Relaxed point defects in BiSbS2Se (Pnma)

Each is one defect in a periodic cell, named by the atoms that it adds and removes. Nearby atoms may have rearranged, and its site needn't be the most stable one. Unless it was free, the lattice is the bulk crystal's, which may come from another functional.

One interstitial Bi atom (Bi13S24Sb12Se12, charge +3), loosely relaxed in r2SCAN+rVV10:
61
Lattice="0 0 11.3082 11.6722 0 0 0 11.916 0" pbc="T T T"
Sb 7.851 2.992 0.271
Sb 7.571 7.009 0.349
Sb 7.573 10.902 0.352
Se 1.284 2.927 0.682
Se 1.471 6.895 0.784
Se 1.474 10.915 0.794
S 5.615 2.966 1.223
S 5.31 6.948 1.363
S 5.306 10.933 1.355
S 8.317 0.993 2.007
S 8.32 4.958 2.005
S 8.218 8.944 2.048
Bi 11.67 8.914 2.005
Bi 11.515 0.875 2.104
Bi 11.499 5.027 2.078
Bi 3.228 2.986 2.5
Bi 6.154 0.994 3.648
Bi 6.157 4.991 3.642
S 2.252 8.929 3.611
Bi 5.977 8.953 3.578
S 2.088 0.961 3.676
S 2.074 4.99 3.662
S 11.042 6.939 4.316
S 11.042 10.918 4.328
S 10.959 2.979 4.39
Se 7.462 2.997 5.005
Se 7.424 7.008 4.956
Se 7.426 10.902 4.963
Sb 1.635 7.115 5.345
Sb 1.636 10.742 5.342
Sb 1.462 2.974 5.559
Sb 9.885 0.958 6.14
Sb 9.88 5.05 6.136
Se 4.327 0.956 6.198
Se 4.331 4.942 6.191
Se 4.31 8.904 6.243
Sb 9.852 8.957 6.226
S 0.595 8.928 7.007
S 0.527 0.998 7.095
S 0.525 4.974 7.084
Bi 5.695 2.954 7.531
Bi 5.723 6.916 7.529
Bi 5.716 10.909 7.532
S 9.296 2.987 7.776
S 9.388 7.005 7.84
S 9.401 10.887 7.841
S 3.462 2.973 9.13
Bi 11.513 3.005 9.147
S 3.499 6.93 9.179
S 3.494 10.924 9.184
Bi 0.022 6.993 9.498
Bi 0.026 10.924 9.503
S 6.48 0.973 9.802
S 6.482 4.969 9.802
S 6.434 8.926 9.891
Se 10.236 1.007 10.633
Se 10.213 5.013 10.619
Sb 4.198 0.945 10.722
Sb 4.193 4.963 10.701
Se 10.179 8.965 10.68
Sb 4.177 8.915 10.888

One interstitial Bi atom (Bi13S24Sb12Se12, charge +2, atomic moments summing to 0.6 μB), relaxed in r2SCAN+rVV10:
61
Lattice="0 0 11.3082 11.6722 0 0 0 11.916 0" pbc="T T T"
Sb 7.802 3.012 0.294
Sb 7.506 6.999 0.355
Sb 7.513 10.933 0.359
Se 1.402 2.957 0.729
Se 1.465 6.914 0.77
Se 1.478 10.901 0.757
S 5.417 2.947 0.943
S 5.258 6.906 1.373
S 5.263 10.967 1.376
Bi 11.619 0.941 2.038
S 8.267 1.064 1.997
S 8.262 4.897 2
Bi 11.585 4.969 2.035
Bi 0.003 8.922 2.032
S 8.181 8.934 2.022
Bi 3.541 2.984 2.836
S 2.141 0.906 3.649
S 2.252 8.944 3.609
Bi 5.945 8.944 3.556
Bi 6.15 0.994 3.71
S 2.109 5.037 3.67
Bi 6.143 4.979 3.725
S 11.059 6.956 4.341
S 11.055 10.934 4.349
S 10.996 2.972 4.386
Se 7.445 10.862 4.947
Se 7.494 2.995 5.044
Se 7.431 7.032 4.961
Sb 1.66 7.11 5.342
Sb 1.654 10.782 5.343
Sb 1.475 2.993 5.567
Se 4.364 0.943 6.204
Sb 9.914 0.973 6.175
Se 4.365 4.948 6.208
Sb 9.903 5.025 6.182
Se 4.312 8.898 6.181
Sb 9.883 8.954 6.185
S 0.554 1.005 7.123
S 0.556 4.969 7.109
S 0.582 8.937 7.055
Bi 5.739 6.951 7.53
Bi 5.728 10.872 7.527
Bi 5.732 2.953 7.551
S 9.339 2.995 7.816
S 9.367 6.992 7.833
S 9.377 10.894 7.832
S 3.436 2.963 9.065
S 3.468 6.984 9.116
S 3.467 10.85 9.113
Bi 11.57 3 9.284
Bi 11.653 7.006 9.486
Bi 11.651 10.913 9.47
S 6.426 0.907 9.741
S 6.43 5.006 9.747
S 6.416 8.923 9.915
Se 10.207 1.005 10.644
Se 10.189 5.01 10.635
Sb 4.14 0.947 10.675
Sb 4.143 4.945 10.669
Se 10.147 8.966 10.69
Sb 4.111 8.906 10.814

One interstitial Sb atom (Bi12S24Sb13Se12, charge +5), relaxed in r2SCAN+rVV10:
61
Lattice="0 0 11.3082 11.6722 0 0 0 11.916 0" pbc="T T T"
Se 0.648 2.403 0.345
Sb 7.664 3.168 0.387
Sb 7.545 7.099 0.394
Sb 7.604 11.012 0.44
Se 1.404 6.772 0.769
Se 1.471 10.855 0.843
S 5.286 7.021 1.421
S 5.305 10.967 1.368
S 5.427 2.949 1.761
Sb 2.943 2.953 1.818
Bi 11.294 4.898 1.892
Bi 11.623 8.84 1.904
S 8.31 1.024 2.093
S 8.267 5.019 2.081
S 8.24 9.023 2.079
Bi 11.479 0.726 2.466
S 2.379 1.098 3.449
S 2.353 4.735 3.369
S 2.304 8.905 3.526
Bi 6.029 8.99 3.664
Bi 6.144 0.966 3.811
Bi 5.986 5.045 3.849
S 11.061 6.826 4.146
S 11.058 2.906 4.278
S 11.127 10.816 4.411
Se 7.408 3.05 5.071
Sb 1.649 7.053 5.149
Se 7.409 7.051 5.07
Se 7.472 10.872 5.131
Sb 1.655 2.942 5.317
Sb 1.76 10.614 5.329
Sb 9.875 5.092 6.042
Sb 9.955 0.953 6.172
Se 4.34 0.972 6.281
Se 4.301 4.991 6.272
Se 4.331 8.937 6.321
Sb 9.891 8.97 6.266
S 0.57 5.008 6.903
S 0.734 8.824 6.918
S 0.634 1.026 7.036
Bi 5.68 2.978 7.601
Bi 5.721 6.961 7.606
Bi 5.756 10.934 7.604
S 9.306 3.02 7.696
S 9.444 6.982 7.806
S 9.525 10.909 7.893
Bi 11.615 3.18 8.845
S 3.413 3.033 9.181
S 3.464 6.923 9.25
S 3.47 10.963 9.23
Bi 0.051 6.984 9.507
Bi 0.199 10.974 9.579
S 6.45 1.077 9.883
S 6.43 8.947 9.924
S 6.431 4.946 9.991
Se 10.103 5.041 10.521
Se 10.376 1.184 10.624
Se 10.227 9.003 10.611
Sb 4.158 0.925 10.718
Sb 4.092 5.034 10.74
Sb 4.223 8.957 11.038

One interstitial Sb atom (Bi12S24Sb13Se12, charge +3), loosely relaxed in r2SCAN+rVV10:
61
Lattice="0 0 11.3082 11.6722 0 0 0 11.916 0" pbc="T T T"
Sb 7.823 2.988 0.28
Sb 7.569 7.001 0.356
Sb 7.573 10.905 0.36
Se 1.347 2.925 0.702
Se 1.466 6.896 0.797
Se 1.47 10.917 0.807
S 5.591 2.971 1.253
S 5.31 6.948 1.369
S 5.307 10.932 1.361
S 8.309 0.994 2.012
S 8.314 4.957 2.009
Bi 11.647 8.916 2
Bi 11.509 0.888 2.088
Bi 11.496 5.016 2.07
S 8.222 8.942 2.052
Sb 3.166 2.98 2.523
S 2.104 1.031 3.645
Bi 6.127 1.011 3.641
S 2.099 4.923 3.631
Bi 6.132 4.975 3.632
S 2.25 8.929 3.596
Bi 5.989 8.952 3.594
S 11.053 6.915 4.286
S 11.052 10.941 4.299
S 10.966 2.982 4.403
Se 7.452 2.996 5.007
Se 7.413 6.994 4.965
Se 7.413 10.915 4.972
Sb 1.638 7.12 5.328
Sb 1.637 10.736 5.325
Sb 1.473 2.978 5.578
Sb 9.889 0.963 6.131
Sb 9.884 5.047 6.126
Se 4.319 0.954 6.202
Se 4.323 4.942 6.196
Se 4.299 8.904 6.246
Sb 9.848 8.957 6.214
S 0.615 8.928 6.965
S 0.531 0.994 7.089
S 0.53 4.985 7.078
Bi 5.685 2.952 7.535
Bi 5.712 6.912 7.538
Bi 5.706 10.911 7.54
S 9.31 2.989 7.773
S 9.409 7.019 7.83
S 9.424 10.876 7.831
S 3.467 2.974 9.14
Bi 11.522 3.006 9.144
S 3.488 6.929 9.188
S 3.485 10.921 9.194
Bi 0.039 6.994 9.508
Bi 0.049 10.921 9.511
S 6.481 0.974 9.808
S 6.478 4.967 9.806
S 6.43 8.927 9.895
Se 10.25 1.005 10.626
Se 10.224 5.014 10.615
Sb 4.203 0.947 10.735
Sb 4.195 4.963 10.721
Se 10.185 8.967 10.675
Sb 4.174 8.913 10.889

One interstitial Sb atom (Bi12S24Sb13Se12, charge +2, atomic moments summing to 0.6 μB), relaxed in r2SCAN+rVV10:
61
Lattice="0 0 11.3082 11.6722 0 0 0 11.916 0" pbc="T T T"
Sb 7.788 3.004 0.295
Sb 7.514 6.99 0.366
Sb 7.518 10.936 0.373
Se 1.431 2.955 0.726
Se 1.464 6.909 0.78
Se 1.475 10.908 0.766
S 5.429 2.967 1.037
S 5.261 6.918 1.376
S 5.265 10.958 1.383
Bi 11.605 0.955 2.013
S 8.261 1.059 2.005
S 8.259 4.908 2.004
Bi 11.58 4.953 2.018
S 8.189 8.935 2.035
Bi 11.664 8.923 2.029
Sb 3.483 2.966 2.848
S 2.143 0.987 3.626
S 2.131 4.947 3.637
S 2.256 8.942 3.596
Bi 5.959 8.947 3.574
Bi 6.102 1.013 3.699
Bi 6.106 4.966 3.7
S 11.073 6.927 4.306
S 11.065 10.954 4.317
S 10.997 2.973 4.398
Se 7.474 2.996 5.026
Se 7.409 7.006 4.962
Se 7.425 10.889 4.952
Sb 1.657 7.108 5.327
Sb 1.648 10.769 5.333
Sb 1.489 2.99 5.576
Se 4.349 0.945 6.214
Sb 9.918 0.974 6.155
Se 4.35 4.951 6.217
Sb 9.907 5.018 6.166
Se 4.306 8.902 6.2
Sb 9.873 8.946 6.168
S 0.602 8.93 6.997
S 0.554 0.992 7.117
S 0.558 4.981 7.102
Bi 5.727 2.957 7.547
Bi 5.726 6.944 7.544
Bi 5.721 10.88 7.537
S 9.344 2.995 7.803
S 9.387 7.01 7.819
S 9.4 10.87 7.814
S 3.452 2.964 9.088
S 3.466 6.977 9.137
S 3.47 10.874 9.136
Bi 11.575 3 9.272
Bi 11.67 7.006 9.494
Bi 11.669 10.906 9.474
S 6.436 0.927 9.765
S 6.434 5 9.763
S 6.416 8.927 9.913
Se 10.212 0.994 10.621
Se 10.192 5.017 10.617
Sb 4.155 0.961 10.706
Sb 4.154 4.947 10.699
Se 10.152 8.965 10.691
Sb 4.122 8.912 10.827

S in place of one Bi atom (Bi11S25Sb12Se12, charge +1), loosely relaxed in r2SCAN+rVV10:
60
Lattice="0 0 11.3082 11.6722 0 0 0 11.916 0" pbc="T T T"
Sb 7.554 2.968 0.437
Sb 7.55 6.969 0.445
Sb 7.552 10.964 0.439
Se 1.552 2.743 0.748
Se 1.442 6.938 0.759
Se 1.551 11.106 0.76
S 5.27 2.982 1.379
S 5.263 6.953 1.391
S 5.272 10.929 1.39
S 0.934 0.97 2.043
S 8.196 1 2.088
Bi 0.018 4.896 2.065
S 8.196 4.966 2.098
S 8.205 8.936 2.1
Bi 0.004 8.985 2.08
S 2.393 0.977 3.491
S 2.304 4.928 3.542
S 2.296 8.949 3.539
Bi 5.98 1.013 3.603
Bi 5.974 4.983 3.675
Bi 5.979 8.955 3.676
S 11.078 6.938 4.132
S 11.062 2.963 4.285
S 11.068 10.941 4.285
Se 7.336 2.99 5.008
Se 7.354 6.97 5.009
Se 7.34 10.959 5.002
Sb 1.701 6.935 5.116
Sb 1.613 3.122 5.321
Sb 1.621 10.755 5.31
Sb 9.971 1.015 6.029
Sb 9.935 4.964 6.082
Sb 9.933 8.97 6.086
Se 4.215 0.967 6.27
Se 4.282 4.958 6.298
Se 4.278 8.893 6.29
S 0.599 4.959 6.962
S 0.598 8.937 6.957
S 0.547 1 7.058
Bi 5.634 2.938 7.587
Bi 5.697 6.932 7.637
Bi 5.629 10.92 7.587
S 9.334 3.022 7.723
S 9.425 6.96 7.748
S 9.339 10.896 7.725
S 3.43 2.982 9.224
S 3.463 6.948 9.222
S 3.431 10.907 9.222
Bi 11.483 2.929 9.297
Bi 11.493 11.002 9.29
Bi 11.615 6.97 9.446
S 6.421 0.981 9.879
S 6.386 4.957 9.896
S 6.387 8.938 9.899
Se 10.17 1.004 10.683
Se 10.196 4.98 10.679
Se 10.203 8.973 10.678
Sb 4.14 0.977 10.839
Sb 4.122 4.958 10.864
Sb 4.123 8.908 10.862

S in place of one Bi atom (Bi11S25Sb12Se12, charge +2, atomic moments summing to 0.7 μB), loosely relaxed in r2SCAN+rVV10:
60
Lattice="0 0 11.3082 11.6722 0 0 0 11.916 0" pbc="T T T"
Sb 7.555 2.975 0.446
Sb 7.553 6.97 0.442
Sb 7.549 10.967 0.446
Se 1.483 2.71 0.756
Se 1.434 6.932 0.764
Se 1.498 11.111 0.768
S 5.275 2.982 1.384
S 5.267 6.953 1.389
S 5.277 10.939 1.398
S 0.906 0.953 2.081
S 8.208 1.006 2.092
Bi 0.006 4.901 2.09
S 8.198 4.964 2.099
S 8.2 8.945 2.097
Bi 11.665 8.97 2.091
S 2.392 0.975 3.498
S 2.303 4.931 3.54
S 2.292 8.943 3.538
Bi 5.981 1.012 3.62
Bi 5.963 4.983 3.688
Bi 5.968 8.952 3.681
S 11.074 6.938 4.156
S 11.065 2.973 4.293
S 11.071 10.932 4.291
Se 7.346 2.996 5.011
Se 7.361 6.97 5.004
Se 7.351 10.95 5.002
Sb 1.71 6.936 5.117
Sb 1.623 3.125 5.32
Sb 1.63 10.753 5.311
Sb 9.973 1.015 6.012
Sb 9.938 4.975 6.086
Sb 9.932 8.968 6.098
Se 4.214 0.967 6.27
Se 4.278 4.96 6.304
Se 4.28 8.892 6.295
S 0.55 1.002 7.044
S 0.602 4.959 6.968
S 0.597 8.938 6.965
Bi 5.643 2.939 7.58
Bi 5.712 6.933 7.632
Bi 5.641 10.922 7.578
S 9.334 3.015 7.722
S 9.334 10.913 7.728
S 9.419 6.962 7.754
S 3.422 2.972 9.224
Bi 11.513 2.965 9.231
S 3.472 6.942 9.223
S 3.424 10.908 9.219
Bi 11.52 10.984 9.233
Bi 11.63 6.979 9.441
S 6.4 0.979 9.881
S 6.381 4.948 9.898
S 6.389 8.934 9.902
Se 10.202 1.018 10.651
Se 10.215 4.981 10.662
Se 10.218 8.987 10.661
Sb 4.126 0.971 10.837
Sb 4.12 4.953 10.866
Sb 4.124 8.905 10.859

S in place of one Sb atom (Bi12S25Sb11Se12, charge +1), loosely relaxed in r2SCAN+rVV10:
60
Lattice="0 0 11.3082 11.6722 0 0 0 11.916 0" pbc="T T T"
Sb 7.561 6.975 0.387
Se 1.534 2.939 0.627
Sb 7.539 3.064 0.57
Se 1.525 10.908 0.631
Sb 7.503 10.891 0.594
Se 1.523 6.929 0.651
S 5.192 6.948 1.301
S 5.238 3.045 1.454
S 5.224 10.87 1.496
Bi 0.125 4.926 1.944
Bi 0.106 8.941 1.936
Bi 0.121 0.974 1.96
S 8.132 5.045 2.146
S 8.161 0.996 2.168
S 8.133 8.884 2.151
S 2.32 0.982 3.557
Bi 5.842 0.996 3.582
S 2.322 4.963 3.58
S 2.313 8.922 3.572
Bi 5.882 4.993 3.735
Bi 5.878 8.945 3.708
S 11.078 2.977 4.254
S 11.075 6.949 4.296
S 11.076 10.927 4.258
Se 7.355 3.006 4.894
Se 7.332 10.943 4.913
Se 7.303 6.971 5.054
Sb 1.677 2.967 5.205
Sb 1.684 6.941 5.22
Sb 1.681 10.903 5.198
Sb 9.965 1.007 6.083
Sb 9.957 5.006 6.089
Sb 9.956 8.927 6.096
Se 4.408 0.971 6.266
Se 4.292 4.881 6.438
Se 4.281 8.96 6.442
S 0.548 0.993 7.063
S 0.56 4.955 7.062
S 0.561 8.946 7.062
Bi 5.936 2.951 7.439
Bi 5.894 10.903 7.468
S 9.293 2.985 7.731
Bi 5.701 6.932 7.705
S 9.293 10.936 7.732
S 9.332 6.959 7.757
S 3.652 2.692 9.196
S 3.625 11.272 9.223
S 3.504 6.917 9.287
Bi 11.559 6.966 9.321
Bi 11.486 2.98 9.353
Bi 11.486 10.956 9.358
S 6.383 1.003 9.889
S 6.452 4.943 9.944
S 6.424 8.93 9.933
S 4.356 0.992 10.27
Se 10.062 1.018 10.658
Se 10.121 5.006 10.662
Se 10.112 8.941 10.654
Sb 4.206 4.872 10.955
Sb 4.187 8.82 10.963

Se in place of one Bi atom (Bi11S24Sb12Se13, charge +1), relaxed in r2SCAN+rVV10:
60
Lattice="0 0 11.3082 11.6722 0 0 0 11.916 0" pbc="T T T"
Sb 7.555 2.971 0.438
Sb 7.551 6.967 0.44
Sb 7.552 10.961 0.44
Se 1.555 2.82 0.723
Se 1.455 6.933 0.743
Se 1.556 11.027 0.737
S 5.271 2.982 1.376
S 5.261 6.954 1.38
S 5.272 10.928 1.39
Se 0.727 0.969 2.029
S 8.198 1 2.089
Bi 0.022 4.915 2.056
S 8.197 4.968 2.095
S 8.201 8.934 2.096
Bi 0.013 8.96 2.071
S 2.301 4.936 3.545
S 2.298 8.934 3.544
S 2.366 0.983 3.554
Bi 5.98 1.013 3.609
Bi 5.972 4.983 3.674
Bi 5.974 8.957 3.676
S 11.076 6.939 4.159
S 11.073 2.958 4.271
S 11.082 10.944 4.261
Se 7.342 2.993 5.001
Se 7.357 6.972 5.001
Se 7.342 10.957 4.997
Sb 1.702 6.933 5.134
Sb 1.629 3.096 5.31
Sb 1.636 10.776 5.299
Sb 9.967 1.017 6.053
Sb 9.94 4.968 6.096
Sb 9.935 8.971 6.102
Se 4.226 0.968 6.268
Se 4.289 4.958 6.296
Se 4.285 8.894 6.29
S 0.591 4.955 6.981
S 0.59 8.941 6.972
S 0.555 0.997 7.054
Bi 5.645 2.942 7.586
Bi 5.706 6.932 7.627
Bi 5.637 10.918 7.589
S 9.336 3.005 7.737
S 9.408 6.964 7.75
S 9.341 10.912 7.741
S 3.441 2.98 9.216
S 3.469 6.949 9.216
S 3.436 10.91 9.213
Bi 11.508 2.945 9.309
Bi 11.515 10.989 9.307
Bi 11.614 6.972 9.436
S 6.421 0.984 9.879
S 6.393 4.953 9.891
S 6.394 8.94 9.894
Se 10.201 1.008 10.717
Se 10.185 4.986 10.663
Se 10.189 8.97 10.666
Sb 4.141 0.975 10.835
Sb 4.129 4.961 10.857
Sb 4.13 8.907 10.855

Se in place of one Sb atom (Bi12S24Sb11Se13, charge +1), loosely relaxed in r2SCAN+rVV10:
60
Lattice="0 0 11.3082 11.6722 0 0 0 11.916 0" pbc="T T T"
Sb 7.546 6.974 0.4
Se 1.534 2.935 0.633
Sb 7.552 3.059 0.559
Se 1.526 10.913 0.636
Sb 7.536 10.901 0.574
Se 1.523 6.928 0.652
S 5.203 6.96 1.326
S 5.242 3.014 1.421
S 5.235 10.901 1.438
Bi 0.113 8.938 1.946
Bi 0.114 0.975 1.967
Bi 0.127 4.93 1.95
S 8.129 5.028 2.15
S 8.134 8.906 2.148
S 8.171 0.996 2.166
S 2.32 0.982 3.556
Bi 5.861 1.005 3.603
S 2.328 4.959 3.573
S 2.32 8.925 3.567
Bi 5.876 4.991 3.725
Bi 5.882 8.95 3.704
S 11.082 2.977 4.257
S 11.079 6.949 4.279
S 11.078 10.927 4.259
Se 7.341 3.011 4.917
Se 7.33 10.946 4.929
Se 7.287 6.975 5.031
Sb 1.685 2.965 5.205
Sb 1.684 6.939 5.213
Sb 1.684 10.903 5.199
Sb 9.963 1.009 6.088
Sb 9.957 4.997 6.09
Sb 9.953 8.936 6.096
Se 4.393 0.966 6.285
Se 4.291 4.888 6.422
Se 4.284 8.949 6.422
S 0.553 0.992 7.056
S 0.561 4.959 7.052
S 0.56 8.942 7.053
Bi 5.894 2.95 7.477
Bi 5.872 10.895 7.487
S 9.303 2.988 7.734
Bi 5.699 6.93 7.703
S 9.302 10.934 7.735
S 9.328 6.959 7.751
S 3.606 2.787 9.184
S 3.581 11.146 9.196
S 3.496 6.922 9.27
Bi 11.553 6.965 9.325
Bi 11.503 2.986 9.351
Bi 11.502 10.952 9.355
S 6.455 0.994 9.884
S 6.446 4.948 9.94
S 6.43 8.925 9.926
Se 4.321 0.961 10.437
Se 10.08 1.02 10.651
Se 10.125 5.001 10.662
Se 10.119 8.946 10.653
Sb 4.185 4.885 10.929
Sb 4.183 8.843 10.943

Bi in place of one S atom (Bi13S23Sb12Se12, charge -1), loosely relaxed in r2SCAN+rVV10:
60
Lattice="0 0 11.3082 11.6722 0 0 0 11.916 0" pbc="T T T"
Sb 7.574 3.008 0.449
Sb 7.576 10.923 0.446
Sb 7.54 6.969 0.468
Se 1.448 2.972 0.619
Se 1.453 10.861 0.621
Se 1.478 6.915 0.651
S 5.284 2.972 1.41
S 5.244 6.955 1.399
S 5.285 10.948 1.401
Bi 0.009 0.97 1.98
Bi 0.054 4.953 1.954
Bi 0.061 8.905 1.953
S 8.265 0.993 2.078
S 8.159 4.978 2.125
S 8.155 8.943 2.125
Bi 2.693 0.975 3.261
S 2.31 5.008 3.551
S 2.318 8.861 3.553
Bi 6.06 1.024 3.687
Bi 5.907 4.985 3.691
Bi 5.902 8.97 3.688
S 11.134 2.986 4.29
S 11.049 6.948 4.275
S 11.135 10.899 4.29
Se 7.384 3.074 5.003
Se 7.318 6.985 4.976
Se 7.383 10.885 5.006
Sb 1.786 3.02 5.184
Sb 1.653 6.922 5.214
Sb 1.788 10.828 5.176
Sb 10.032 1.016 6.108
Sb 9.93 4.978 6.145
Sb 9.936 8.965 6.133
Se 4.398 0.967 6.326
Se 4.32 4.936 6.341
Se 4.312 8.92 6.346
S 0.612 0.991 7.087
S 0.491 5.061 7.163
S 0.493 8.85 7.156
Bi 5.772 2.965 7.637
Bi 5.744 6.93 7.615
Bi 5.779 10.89 7.62
S 9.316 2.969 7.74
S 9.322 10.953 7.741
S 9.208 6.962 7.779
S 3.515 2.973 9.197
S 3.487 6.944 9.206
S 3.518 10.925 9.2
Bi 11.563 3.002 9.315
Bi 11.47 6.965 9.294
Bi 11.557 10.933 9.306
S 6.44 0.996 9.918
S 6.422 4.966 9.927
S 6.423 8.929 9.93
Se 10.134 1.019 10.564
Se 10.093 4.954 10.664
Se 10.094 8.997 10.665
Sb 4.152 0.97 10.845
Sb 4.126 4.947 10.85
Sb 4.127 8.916 10.846

Bi in place of one Se atom (Bi13S24Sb12Se11, charge -1), relaxed in r2SCAN+rVV10:
60
Lattice="0 0 11.3082 11.6722 0 0 0 11.916 0" pbc="T T T"
Sb 7.596 2.961 0.535
Sb 7.528 6.969 0.466
Sb 7.599 10.975 0.532
Se 1.465 2.948 0.645
Se 1.473 6.926 0.636
Se 1.458 10.901 0.652
S 5.289 2.973 1.46
S 5.293 10.94 1.451
S 5.302 6.964 1.554
Bi 11.627 0.975 1.904
Bi 0.04 4.951 1.924
Bi 0.029 8.914 1.923
S 8.353 0.997 2.106
S 8.228 4.933 2.161
S 8.236 8.984 2.164
S 2.218 0.985 3.477
S 2.293 4.96 3.489
S 2.287 8.918 3.483
Bi 5.98 4.973 3.703
Bi 5.99 8.96 3.692
Bi 5.864 1.016 3.787
S 11.009 2.987 4.206
S 11.061 6.948 4.229
S 11.002 10.911 4.193
Se 7.386 2.981 5.015
Se 7.362 6.974 5.033
Se 7.38 10.978 5.019
Sb 1.637 2.959 5.123
Sb 1.689 6.927 5.128
Sb 1.631 10.894 5.101
Sb 9.937 1.016 6.076
Sb 9.947 4.984 6.084
Sb 9.948 8.95 6.091
Se 4.304 4.932 6.335
Se 4.302 8.893 6.328
Bi 4.053 0.966 6.369
S 0.578 0.995 6.959
S 0.581 4.974 6.988
S 0.579 8.929 6.988
Bi 5.829 3.004 7.616
Bi 5.671 6.919 7.641
Bi 5.83 10.836 7.583
S 9.38 2.989 7.729
S 9.351 6.961 7.744
S 9.384 10.936 7.733
S 3.567 3.014 9.272
Bi 11.634 3.012 9.297
S 3.479 6.946 9.268
Bi 11.589 6.97 9.302
S 3.554 10.882 9.255
Bi 11.633 10.93 9.291
S 6.471 0.984 9.956
S 6.435 8.856 10.029
S 6.432 5.038 10.054
Se 10.187 1.019 10.531
Se 10.15 4.981 10.58
Se 10.152 8.977 10.578
Sb 4.194 0.956 10.876
Sb 4.147 4.923 10.945
Sb 4.146 8.916 10.911

Sb in place of one S atom (Bi12S23Sb13Se12, charge -1), loosely relaxed in r2SCAN+rVV10:
60
Lattice="0 0 11.3082 11.6722 0 0 0 11.916 0" pbc="T T T"
Sb 7.573 2.998 0.459
Sb 7.542 6.966 0.464
Sb 7.574 10.934 0.454
Se 1.464 2.979 0.611
Se 1.471 10.858 0.615
Se 1.486 6.916 0.653
S 5.28 2.973 1.404
S 5.247 6.954 1.393
S 5.281 10.944 1.396
Bi 0.07 0.97 1.989
Bi 0.066 4.951 1.958
Bi 0.072 8.908 1.955
S 8.239 0.994 2.084
S 8.165 4.978 2.125
S 8.162 8.941 2.122
Sb 2.642 0.979 3.345
S 2.312 4.993 3.554
S 2.322 8.879 3.553
Bi 5.99 1.021 3.669
Bi 5.915 4.984 3.691
Bi 5.915 8.965 3.689
S 11.128 2.985 4.284
S 11.057 6.95 4.265
S 11.135 10.904 4.286
Se 7.365 3.051 4.992
Se 7.326 6.981 4.98
Se 7.367 10.904 4.996
Sb 1.774 3.001 5.193
Sb 1.657 6.925 5.214
Sb 1.785 10.85 5.182
Sb 10.022 1.015 6.1
Sb 9.931 4.983 6.14
Sb 9.941 8.964 6.128
Se 4.386 0.966 6.334
Se 4.321 4.939 6.337
Se 4.318 8.917 6.343
S 0.604 0.993 7.082
S 0.5 5.056 7.143
S 0.504 8.855 7.14
Bi 5.766 2.968 7.638
Bi 5.744 6.928 7.623
Bi 5.775 10.889 7.625
S 9.315 2.977 7.734
S 9.324 10.946 7.737
S 9.225 6.964 7.777
S 3.513 2.971 9.198
S 3.486 6.944 9.201
S 3.515 10.921 9.201
Bi 11.556 3.004 9.323
Bi 11.486 6.965 9.299
Bi 11.558 10.933 9.316
S 6.433 0.996 9.926
S 6.42 4.967 9.919
S 6.424 8.926 9.919
Se 10.135 1.018 10.569
Se 10.098 4.965 10.659
Se 10.103 8.988 10.66
Sb 4.126 4.946 10.842
Sb 4.132 8.915 10.844
Sb 4.143 0.965 10.856

Sb in place of one Se atom (Bi12S24Sb13Se11, charge -1), relaxed in r2SCAN+rVV10:
60
Lattice="0 0 11.3082 11.6722 0 0 0 11.916 0" pbc="T T T"
Sb 7.585 2.96 0.52
Sb 7.526 6.97 0.451
Sb 7.585 10.976 0.519
Se 1.483 6.925 0.644
Se 1.469 2.943 0.655
Se 1.463 10.906 0.659
S 5.279 2.975 1.439
S 5.28 10.935 1.434
S 5.295 6.963 1.524
Bi 11.637 0.974 1.925
Bi 0.062 4.95 1.948
Bi 0.053 8.913 1.946
S 8.322 0.997 2.103
S 8.221 4.937 2.145
S 8.225 8.98 2.147
S 2.23 0.98 3.483
S 2.306 4.956 3.503
S 2.299 8.924 3.5
Bi 5.983 4.978 3.692
Bi 5.987 8.958 3.686
Bi 5.861 1.016 3.795
S 11.028 2.98 4.221
S 11.073 6.946 4.234
S 11.024 10.916 4.212
Se 7.381 2.985 5.009
Se 7.365 6.975 5.022
Se 7.375 10.973 5.013
Sb 1.699 6.923 5.136
Sb 1.66 10.916 5.137
Sb 1.665 2.927 5.152
Sb 9.947 1.016 6.07
Sb 9.96 4.979 6.092
Sb 9.962 8.957 6.101
Sb 4.111 0.967 6.327
Se 4.301 4.943 6.326
Se 4.298 8.89 6.319
S 0.587 0.995 6.96
S 0.588 4.971 7.002
S 0.588 8.932 7.005
Bi 5.78 2.984 7.602
Bi 5.677 6.924 7.647
Bi 5.775 10.862 7.578
S 9.381 2.988 7.731
S 9.357 6.961 7.747
S 9.384 10.937 7.735
S 3.531 10.884 9.247
S 3.543 3.009 9.262
Bi 11.624 3.012 9.311
S 3.475 6.945 9.253
Bi 11.59 6.97 9.31
Bi 11.624 10.929 9.306
S 6.449 0.986 9.943
S 6.425 5.029 10.025
S 6.426 8.866 10.006
Se 10.18 1.02 10.547
Se 10.156 4.982 10.595
Se 10.157 8.976 10.593
Sb 4.175 0.958 10.875
Sb 4.142 4.924 10.928
Sb 4.14 8.917 10.902
